Relaxed structures: amorphous Ge24As8Se68

A learned potential made each cell by melting and quenching, and DFT then relaxed it at 0 K.

A cell of the glass, with its volume free (8 As, 24 Ge and 68 Se atoms), relaxed in r2SCAN+rVV10:
100
Lattice="14.5856 0 0 0 14.5856 0 0 0 14.5856" pbc="T T T"
Se 6.103 5.332 0.086
Se 6.037 11.333 0.207
Se 13.786 4.496 0.462
Se 4.442 2.383 0.553
Ge 3.669 11.561 0.571
Ge 11.291 12.701 0.669
Se 9.659 4.121 0.81
Se 9.498 11.136 0.941
Se 2.946 13.771 0.887
Se 0.111 7.988 1.004
Ge 2.256 8.903 0.958
Ge 9.711 6.408 1.341
Se 10.468 0.213 1.374
Se 3.861 7.183 1.435
Se 2.287 2.406 1.558
Se 13.271 11.947 1.688
Se 11.822 6.848 2.305
Se 2.79 10.55 2.566
Se 8.22 7.672 2.746
Se 8.448 11.853 2.919
Se 0.034 0.617 3.049
Se 12.109 3.078 3.12
As 6.119 0.146 3.376
Ge 9.623 13.876 3.385
Se 2.846 6.507 3.451
Ge 13.341 13.306 3.656
As 11.878 5.267 4.135
Se 5.164 12.666 4.228
Se 4.736 1.839 4.368
Ge 13.793 2.271 4.561
Se 9.634 4.496 4.575
Se 8.125 0.571 4.673
Se 6.243 5.066 4.738
Ge 8.24 6.373 4.703
Se 5.558 8.913 4.867
Se 2.119 12.745 4.862
Ge 4.618 6.739 5.038
Se 11.371 13.545 4.962
Se 14.526 11.999 5.244
Se 0.679 4.006 5.283
Se 2.012 14.561 6.446
Ge 4.153 0.983 6.502
Se 8.887 7.663 6.588
Ge 5.647 12.377 6.556
Se 13.047 1.585 6.722
Ge 6.967 9.02 6.791
Se 7.744 11.28 6.767
Se 3.367 6.341 7.017
Ge 13.975 3.715 7.298
Se 3.807 11.072 7.345
Se 11.981 5.018 7.574
Se 5.903 14.424 7.664
Se 6.964 4.513 7.986
Se 3.427 2.555 8.116
Ge 4.608 4.644 8.154
Se 14.321 10.29 8.189
Se 12.944 6.883 8.614
As 10.185 12.931 8.633
Se 10.121 2.102 8.916
Se 6.258 8.415 8.977
Se 10.606 10.619 9.152
Se 0.566 3.914 9.357
Ge 4.592 10.073 9.354
Se 12.342 13.657 9.354
Ge 12.81 11.335 9.663
Se 1.99 12.93 9.803
Ge 1.161 10.7 10.045
Se 2.674 8.861 10.093
Ge 6.647 4.094 10.336
Ge 13.675 5.501 10.433
Se 4.455 5.058 10.494
Se 8.511 13.439 10.471
Ge 8.763 1.277 10.643
Se 6.457 1.737 10.576
As 11.843 2.273 10.715
Se 5.05 11.723 11.025
Se 11.853 4.504 11.547
Se 8.365 4.977 11.65
Se 0.082 0.46 11.686
Se 13.996 10.834 11.689
Se 14.416 7.171 11.943
Se 3.751 0.367 11.98
Se 8.531 10.424 12.119
As 1.872 13.481 12.161
Se 1.846 3.578 12.423
Se 5.768 8.05 12.411
Se 10.205 1.682 12.461
Ge 6.193 10.366 12.593
As 8.942 12.637 12.903
Se 11.367 12.575 12.886
Se 2.651 10.123 13.55
Ge 7.857 3.983 13.831
Se 2.712 5.339 13.78
Se 13.917 0.888 13.86
Se 9.244 7.565 13.922
Ge 0.497 6.183 14.036
Se 7.349 1.755 14.112
As 4.771 0.179 14.196
Ge 0.722 2.786 14.353
As 6.874 7.622 14.537

A cell of the glass, with its volume free (8 As, 24 Ge and 68 Se atoms), relaxed in r2SCAN+rVV10:
100
Lattice="14.592 0 0 0 14.592 0 0 0 14.592" pbc="T T T"
Se 6.35 1.032 0.108
Se 11.788 3.093 0.247
Ge 14.128 3.113 0.293
Se 0.3 5.384 0.511
Se 4.484 9.621 0.566
Ge 2.263 1.118 0.833
Se 8.191 8.334 0.871
Se 4.51 7.309 0.982
Ge 6.744 10.161 1.02
Ge 7.018 13.668 1.22
Se 11.262 6.556 1.589
Se 0.078 11.009 1.629
As 14.531 13.486 1.618
Se 4.458 4.043 1.673
Se 10.813 10.573 1.887
Ge 5.475 1.936 2.131
Se 0.283 1.885 2.182
Se 9.134 14.134 2.21
Ge 11.729 4.316 2.311
Se 3.674 0.566 2.833
Se 5.497 12.969 2.947
Ge 12.835 11.186 3.081
Ge 9.388 11.987 3.134
Se 7.069 11.029 3.299
Se 9.946 3.186 3.367
Se 12.83 13.555 3.354
As 13.871 4.288 3.635
Se 7.169 5.751 3.84
Se 6.929 1.944 3.99
As 0.913 9.373 4.337
Se 9.341 8.54 4.424
Se 13.643 6.539 4.53
As 5.732 3.96 4.585
Se 13.21 9.903 5.014
Se 2.231 11.286 5.079
Se 2.292 4.414 5.159
Se 10.034 12.222 5.407
Se 13.163 2.992 5.546
Ge 10.813 3.334 5.573
Ge 8.512 6.603 5.581
Se 1.399 0.246 6.149
Ge 0.794 6.107 6.064
Se 10.61 5.633 6.229
Se 1.851 8.203 6.217
Ge 9.134 10.137 6.154
Se 9.696 1.544 6.724
As 13.699 14.249 6.715
Se 5.818 3.575 6.918
Se 6.907 10.502 6.897
Ge 3.539 4.247 7.182
Se 6.997 6.874 7.377
Ge 1.689 11.682 7.363
Se 2.751 13.784 7.749
Se 14.013 12.131 7.855
Se 14.434 5.531 8.212
Se 3.592 6.387 8.196
Se 9.963 9.259 8.186
Se 13.303 1.248 8.519
Se 7.237 14.452 8.508
Se 2.423 2.641 8.567
As 7.596 8.901 8.603
Ge 10.973 0.878 8.681
Se 10.742 13.08 8.89
Se 9.025 5.132 9.007
Se 2.62 10.116 8.962
Se 11.137 4.145 9.527
As 5.969 12.636 9.451
Ge 1.752 5.822 9.586
Se 13.381 9.143 9.883
Se 10.432 2.176 10.617
Se 2.566 3.817 10.573
Ge 1.045 9.335 10.614
Se 7.622 11.249 10.628
Ge 7.084 0.68 10.741
Se 0.347 13.783 10.735
Ge 9.542 12.606 10.897
Ge 7.77 4.709 10.997
Se 5.813 6.139 10.974
Se 6.265 2.836 11.114
Se 5.166 13.983 11.304
Se 1.829 7.259 11.45
As 2.27 12.501 11.4
Ge 12.424 8.276 11.89
Se 10.199 9.165 11.993
Se 8.934 14.562 12.131
Se 12.238 5.909 12.229
Se 6.651 7.929 12.195
Se 10.893 11.378 12.451
Se 1.307 10.644 12.556
Se 0.378 2.365 12.807
Ge 0.298 14.575 12.948
Se 9.036 5.015 12.994
Se 2.399 13.702 13.653
Se 13.482 8.801 13.964
Se 7.162 11.979 14.156
Se 13.085 13.871 14.309
Se 3.231 3.184 14.44
Se 7.172 4.698 14.427
Ge 12.907 6.532 14.442
Ge 6.539 6.973 14.369

A cell of the glass, with its volume free (8 As, 24 Ge and 68 Se atoms), relaxed in r2SCAN+rVV10:
100
Lattice="14.6551 0 0 0 14.6551 0 0 0 14.6551" pbc="T T T"
Ge 7.731 10.124 0.51
Se 4.216 2.225 0.559
Se 11.359 6.788 0.982
Ge 13.746 14.031 1.131
As 10.281 1.016 1.295
Se 0.561 1.215 1.313
Se 8.182 3.95 1.344
As 0.314 6.418 1.267
Se 9.645 11.373 1.273
Ge 12.305 8.909 1.497
Se 6.449 5.492 1.641
Se 2.673 6.745 1.72
Ge 2.473 12.582 1.925
Ge 4.779 3.885 2.141
Se 6.344 9.119 2.157
Se 5.739 12.97 2.209
Se 11.685 14.006 2.324
Se 0.154 12.41 2.48
Se 14.32 8.379 2.627
Se 8.475 0.427 2.848
Se 2.922 10.439 2.847
Se 10.748 10.084 2.885
Ge 5.206 10.917 3.243
Se 3.885 14.093 3.157
Se 3.084 5.062 3.324
Ge 7.945 2.649 3.354
Se 0.125 3.918 3.824
Se 5.661 2.72 4.002
Se 9.005 6.738 4.033
Se 12.445 3.475 4.262
Se 12.448 1.214 4.943
Se 1.851 0.437 5.047
Se 4.07 8.025 4.982
Se 8.277 8.699 5.096
Se 9.201 3.203 5.318
Se 5.872 11.254 5.515
Ge 0.988 2.629 5.634
Ge 8.312 5.355 5.843
Se 9.132 13.011 5.898
Se 5.885 0.393 5.978
Se 2.237 7.121 6.11
Se 11.384 12.462 6.072
Se 5.977 5.179 6.331
Se 12.098 8.496 6.279
Ge 3.627 1.104 6.518
Se 3.047 3.442 6.51
As 1.021 9.124 6.707
Ge 4.704 9.544 6.677
Ge 13.618 1.904 6.872
Ge 9.794 8.383 6.885
Se 2.764 10.465 7.72
As 8.894 14.617 7.697
Se 9.409 6.182 7.785
Se 12.271 3.544 7.973
Se 6.577 13.889 7.957
Se 14.137 14.534 7.997
Ge 10.991 11.636 8.264
Ge 5.73 6.391 8.368
Se 6.126 8.731 8.413
Se 0.229 7.837 8.59
As 12.612 8.574 8.644
Se 9.317 9.98 8.569
Se 3.464 0.134 8.655
Se 13.097 10.921 9.09
Se 3.557 5.912 9.242
Ge 1.28 0.72 9.298
Se 9.942 13.388 9.512
Se 1.11 3.06 9.673
Ge 13.435 3.24 9.992
Se 7.007 5.5 10.168
As 11.015 6.016 10.839
Se 12.497 1.166 10.9
Ge 4.846 4.952 10.992
Se 4.18 11.456 11.118
Se 1.396 14.096 11.269
Se 4.353 2.651 11.412
Se 13.23 5.168 11.364
As 2.943 9.4 11.541
Se 11.476 8.169 11.87
Se 0.68 10.25 11.92
Ge 10.975 2.865 12.228
Ge 14.266 0.481 12.395
Se 9.614 5.257 12.7
Se 8.992 1.51 12.783
Se 4.387 5.79 13.173
Ge 3.519 3.598 13.422
Se 1.184 4.17 13.497
Ge 4.517 11.409 13.468
Se 13.405 13.287 13.558
Se 0.409 7.412 13.742
Ge 10.172 7.358 13.683
Se 7.964 8.181 13.808
Se 3.822 9.178 13.821
Se 6.836 11.88 13.802
Ge 14.467 2.3 14.004
Se 9.813 14.365 14.011
As 0.474 9.759 14.266
Se 12.72 10.272 14.272
Se 2.906 12.993 14.264
Se 12.24 2.967 14.393

A cell of the glass, with its volume free (8 As, 24 Ge and 68 Se atoms), relaxed in r2SCAN+rVV10:
100
Lattice="14.675 0 0 0 14.675 0 0 0 14.675" pbc="T T T"
Se 0.914 14.427 0.349
Se 8.683 13.471 0.413
As 5.659 1.275 0.678
Ge 3.328 3.559 0.74
Se 3.47 10.969 0.793
Se 14.267 10.952 0.802
Ge 1.566 9.61 0.989
Se 7.029 9.824 0.991
Se 7.179 6.45 1.539
Ge 9.593 6.483 1.546
Se 14.046 5.893 1.663
Se 3.519 5.664 1.838
Ge 7.479 11.982 1.829
Se 3.563 1.489 1.866
Se 10.589 8.546 2.209
Se 5.551 13.222 2.468
Se 11.431 13.487 2.62
Ge 1.422 6.395 2.734
Ge 4.203 11.349 3.03
Se 1.448 8.735 3.177
Se 14.654 2.594 3.344
Se 9.922 4.879 3.297
As 7.403 9.22 3.326
Se 6.434 2.981 3.356
Ge 7.56 5.057 3.417
Se 13.618 13.361 3.44
Se 8.53 11.33 3.828
Se 8.361 0.181 3.912
Se 5.168 9.58 4.261
Se 2.431 12.279 4.328
Ge 13.796 0.753 4.566
Ge 11.026 8.346 4.559
Ge 10.518 14.242 4.684
As 8 2.236 5.033
Se 1.344 5.824 5.029
Se 12.15 10.437 4.952
Se 12.636 6.749 5.105
Ge 1.189 3.476 5.18
Se 3.318 2.417 5.26
Se 11.695 1.492 5.408
Se 6.607 5.82 5.448
Se 3.796 13.116 6.084
Se 9.275 8.671 6.218
Se 0.382 14.387 6.275
Ge 2.617 0.487 6.475
Se 10.386 12.659 6.506
Se 0.568 9.829 6.614
Se 6.453 1.534 6.85
Ge 8.286 6.594 6.915
Se 6.964 13.981 7.089
As 12.933 9.964 7.193
Se 0.128 3.208 7.277
Se 9.871 4.907 7.408
As 12.382 7.475 7.406
Se 3.795 4.755 7.757
Se 9.208 14.147 7.908
Se 14.414 6.627 8.298
As 1.311 8.46 8.407
Ge 2.196 3.184 8.496
Se 6.619 7.28 8.504
Se 3.042 0.975 8.75
Se 0.491 12.941 9.18
Se 12.118 0.163 9.332
Se 7.739 10.709 9.284
Se 3.572 10.947 9.296
Ge 10.202 5.121 9.762
As 3.227 5.929 9.81
As 9.633 11.915 10.221
Se 12.034 3.704 10.284
Se 0.207 9.27 10.402
Se 10.888 7.282 10.487
Ge 1.506 11.243 10.491
Se 1.733 4.172 10.584
Se 4.383 9.136 10.593
Se 10.95 1.627 10.723
Ge 6.873 6.284 10.666
Se 8.247 4.353 10.842
Ge 13.892 14.128 10.791
Ge 6.582 9.861 11.179
Se 8.649 13.878 11.246
Se 4.895 5.194 11.386
Se 14.6 1.578 11.572
Se 3.62 1.133 12.18
Se 7.505 7.958 12.242
Se 9.922 10.769 12.389
Se 13.03 12.653 12.436
Se 2.263 11.965 12.601
Se 13.573 5.432 12.653
Ge 11.578 6.728 12.725
Se 6.147 11.436 12.892
Ge 8.323 12.368 13.039
Ge 1.527 1.283 13.317
Se 4.931 14.488 13.54
Se 12.467 8.648 13.788
Ge 0.291 12.502 13.792
Se 1.691 8.014 13.911
Se 9.784 5.718 13.957
Ge 14.23 7.064 14.248
Se 1.274 3.481 14.263
Se 5.451 3.476 14.365

A cell of the glass, with its volume free (8 As, 24 Ge and 68 Se atoms), relaxed in r2SCAN+rVV10:
100
Lattice="14.6128 0 0 0 14.6128 0 0 0 14.6128" pbc="T T T"
Ge 3.088 10.821 0.108
Se 1.879 2.901 0.227
Se 10.103 0.23 0.428
Se 3.589 13.099 0.467
Se 0.098 6.345 0.722
Se 7.007 6.93 0.671
Se 10.962 6.973 0.893
Se 5.102 9.951 1.053
Se 1.017 10.252 1.187
Ge 7.64 4.761 1.28
As 5.574 12.25 1.581
As 9.046 11.169 1.779
Ge 11.588 11.328 1.759
Se 13.064 2.29 1.89
Se 7.478 0.815 1.979
Se 5.57 3.854 2.01
Ge 11.622 0.46 2.247
Se 3.471 7.166 2.322
Ge 1.478 5.937 2.591
Se 12.826 13.122 2.765
Ge 10.828 8.197 2.949
Se 12.689 9.655 3.032
Se 2.044 3.661 3.148
Se 9.156 4.512 3.145
Se 8.837 9.408 3.362
Ge 8.437 2.301 3.52
Ge 4.812 5.582 3.511
As 12.807 5.5 3.673
Se 2.707 11.08 3.923
As 4.98 11.938 3.988
Ge 6.793 14.544 4.228
Se 10.414 1.008 4.33
Se 4.458 14.27 4.324
Se 0.115 6.785 4.362
Se 8.019 12.691 4.663
Se 6.464 6.687 4.806
Se 11.147 6.804 4.862
Se 3.388 4.37 4.976
Se 13.192 3.732 5.344
Se 7.126 1.994 5.431
As 10.904 3.215 5.587
Se 2.739 7.713 6.045
Ge 3.136 10.07 6.021
As 14.385 10.636 6.172
Ge 5.077 7.707 6.497
Se 5.44 10.05 6.669
Se 11.09 11.811 6.681
Se 13.269 12.583 7.025
Se 8.171 4.822 7.237
Se 3.441 1.885 7.409
Se 1.681 11.285 7.495
Se 10.804 1.972 7.627
Se 13.434 8.885 7.618
Se 9.19 8.842 7.685
Ge 11.337 9.865 8.039
Se 5.985 4.614 8.055
Se 4.731 13.024 8.079
Se 0.05 1.774 8.184
Se 2.13 4.975 8.383
Se 11.146 5.799 8.539
As 13.424 4.944 8.647
Se 5.653 6.847 8.636
Ge 9.814 3.873 8.707
Se 7.085 1.492 8.833
Ge 4.849 0.654 8.856
As 2.037 2.676 9.195
Se 8.194 12.39 9.228
Se 2.35 8.342 9.524
Ge 8.87 10.145 9.67
Se 13.505 2.874 9.91
Se 4.346 11.967 10.122
Ge 1.478 6.26 10.285
Se 11.137 10.113 10.397
Se 13.732 6.455 10.473
Se 0.813 11.866 10.549
Ge 6.618 11.809 10.88
Se 9.792 3.053 10.962
Ge 6.573 1.81 11.143
Se 4.352 0.935 11.163
Se 7.159 9.481 11.159
Ge 1.601 9.728 11.263
Se 6.216 4.085 11.849
Se 9.327 6.801 12.121
Se 8.155 0.317 12.225
Se 2.443 5.294 12.22
Ge 8.49 4.57 12.311
Se 14.351 8.866 12.424
Se 3.557 9.852 12.61
Se 0.796 12.591 12.797
Se 6.877 13.119 12.924
Se 13.166 3.991 13.034
Se 11.928 0.098 13.486
Se 0.904 1.104 13.676
Ge 0.718 4.696 13.742
Ge 14.32 10.73 13.882
Se 11.995 11.01 14.051
Ge 13.32 1.882 14.176
Se 8.716 10.082 14.184
Ge 9.038 7.73 14.347
Se 9.028 3.581 14.384

A cell of the glass, with its volume free (8 As, 24 Ge and 68 Se atoms), relaxed in r2SCAN+rVV10:
100
Lattice="14.5236 0 0 0 14.5236 0 0 0 14.5236" pbc="T T T"
Se 6.795 1.281 0.076
Se 0.109 7.805 0.24
Se 10.041 3.455 0.32
Se 6.057 12.234 0.273
Se 0.575 2.369 0.449
Se 11.051 7.303 0.476
Ge 8.426 5.051 1.048
Ge 11.549 9.511 1.277
Se 13.901 9.884 1.325
As 2.256 7.611 1.441
Se 2.843 5.254 1.849
Se 2.966 10.457 1.794
Ge 5.367 10.842 2.128
Se 9.514 6.793 2.208
Se 3.98 1.888 2.314
Ge 7.379 1.958 2.308
Se 12.152 12.946 2.257
Ge 1.646 1.688 2.429
Se 7.018 9.106 2.377
Se 9.613 1.207 2.457
Se 6.86 4.264 2.63
As 13.187 0.513 2.725
Se 8.511 12.621 2.72
Se 0.877 14.035 2.889
Se 12.161 4.18 3.132
As 14.493 4.766 3.117
Se 10.838 9.651 3.541
Ge 8.577 10.465 3.652
Se 6.598 0.827 4.226
Se 5.304 12.092 4.201
Se 0.877 2.889 4.312
Se 3.456 8.605 4.328
As 8.846 14.36 4.365
Se 12.36 0.546 4.989
Ge 11.746 2.857 5.03
Se 0.622 5.815 5.237
Se 14.27 7.977 5.208
Se 9.409 3.256 5.255
As 4.134 6.044 5.495
Ge 3.909 10.559 5.452
As 2.884 13.907 5.506
Se 10.398 6.907 5.704
Se 1.88 11.743 5.844
Se 8.187 10.124 6.007
Se 6.324 6.767 6.348
Se 3.665 3.749 6.629
Ge 12.409 7.764 6.663
Ge 10.304 4.823 6.798
Se 8.121 12.255 6.914
Se 1.34 0.581 6.988
Se 12.455 3.825 7.095
Se 11.977 10.029 7.204
Se 4.669 13.83 7.222
Se 2.986 7.143 7.351
Se 4.879 10.425 7.701
Se 10.364 12.505 7.796
Ge 5.175 8.12 7.918
Se 9.54 1.198 8.041
Ge 3.314 4.993 8.542
Ge 2.929 0.009 8.641
Se 8.823 4.99 8.614
Se 12.547 6.971 8.914
Ge 11.205 8.948 9.192
Se 8.83 8.632 9.313
Ge 9.594 2.983 9.562
Se 12.504 14.292 9.583
As 10.101 14.027 9.661
Se 1.297 4.953 9.775
Se 5.348 5.118 9.782
Se 3.687 1.726 10.102
Se 5.405 7.445 10.217
Se 2.023 13.062 10.307
Se 11.733 3.387 10.596
Se 1.57 8.445 11.203
Ge 9.065 9.895 11.317
Se 11.451 10.003 11.312
Se 8.179 2.431 11.384
Se 4.801 10.361 11.412
Se 8 12.043 11.444
Ge 2.278 0.523 11.606
Se 0.201 1.709 11.598
As 2.339 6.18 11.593
Se 10.873 5.296 11.655
Ge 13.144 14.447 11.878
Ge 9.118 4.112 12.752
Ge 3.135 9.352 12.787
Ge 6.573 10.846 12.943
Se 14.016 12.557 13.038
Se 3.964 3.551 13.138
Se 0.586 5.423 13.111
Se 7.984 8.956 13.238
Se 11.305 0.346 13.347
Se 7.39 5.528 13.49
Se 3.387 14.296 13.581
Se 3.947 7.609 14.171
Se 2.411 11.171 14.153
Se 10.482 11.109 14.339
Ge 2.061 4.14 14.435
Ge 12.083 12.878 14.416
Ge 4.459 1.667 14.509
